Relaxed surfaces of SrN2 (I4/mmm)

Miller indices refer to the conventional cell with roughly a = 3.8 Å, c = 6.3 Å. A slab's termination, or an adsorbate's site, needn't be the most stable one. Unless it was free, the lattice is the bulk crystal's, which may come from another functional.

A (110) slab with H added as an adsorbate (1 H, 12 N and 6 Sr atoms, net moment 0.7 μB), relaxed in RPBE with the first 12 atoms held:
19
Lattice="5.5572 0 0 0 6.3519 0 0 0 20.9572" pbc="T T F"
N 0 0.624 6.431
N 2.779 2.552 6.432
N 2.779 3.799 6.432
N 0 5.728 6.431
Sr 2.779 0 6.597
Sr 0 3.176 6.597
Sr 0 0 9.229
N 2.779 0.643 9.229
N 0 2.533 9.229
Sr 2.779 3.176 9.229
N 0 3.819 9.229
N 2.779 5.709 9.229
Sr 2.779 0.144 11.869
Sr 0 3.437 11.898
N 2.779 2.72 11.954
N 2.779 3.961 11.978
N 0 5.982 11.999
N 0 0.824 12.682
H 0 0.637 13.716

A (110) slab with H added as an adsorbate (1 H, 12 N and 6 Sr atoms), relaxed in RPBE with the first 12 atoms held:
19
Lattice="5.5572 0 0 0 6.3519 0 0 0 20.9572" pbc="T T F"
N 0 0.624 6.431
N 2.779 2.552 6.432
N 2.779 3.799 6.432
N 0 5.728 6.431
Sr 2.779 0 6.597
Sr 0 3.176 6.597
Sr 0 0 9.229
N 2.779 0.643 9.229
N 0 2.533 9.229
Sr 2.779 3.176 9.229
N 0 3.819 9.229
N 2.779 5.709 9.229
N 0.152 0.451 11.893
N 2.631 2.725 11.893
N 2.694 3.937 11.986
N 0.089 5.591 11.986
Sr 2.878 0.153 12.118
Sr 5.461 3.023 12.118
H 4.172 1.587 13.661

A (110) slab (12 N and 6 Sr atoms), relaxed in RPBE with the first 12 atoms held:
18
Lattice="5.5572 0 0 0 6.3519 0 0 0 20.9572" pbc="T T F"
N 0 0.624 6.431
N 2.779 2.552 6.432
N 2.779 3.799 6.432
N 0 5.728 6.431
Sr 2.779 0 6.597
Sr 0 3.176 6.597
Sr 0 0 9.229
N 2.779 0.643 9.229
N 0 2.533 9.229
Sr 2.779 3.176 9.229
N 0 3.819 9.229
N 2.779 5.709 9.229
Sr 2.779 0.001 11.848
Sr 0 3.177 11.849
N 0 0.624 12.025
N 2.779 2.555 12.022
N 2.779 3.8 12.022
N 0 5.731 12.027
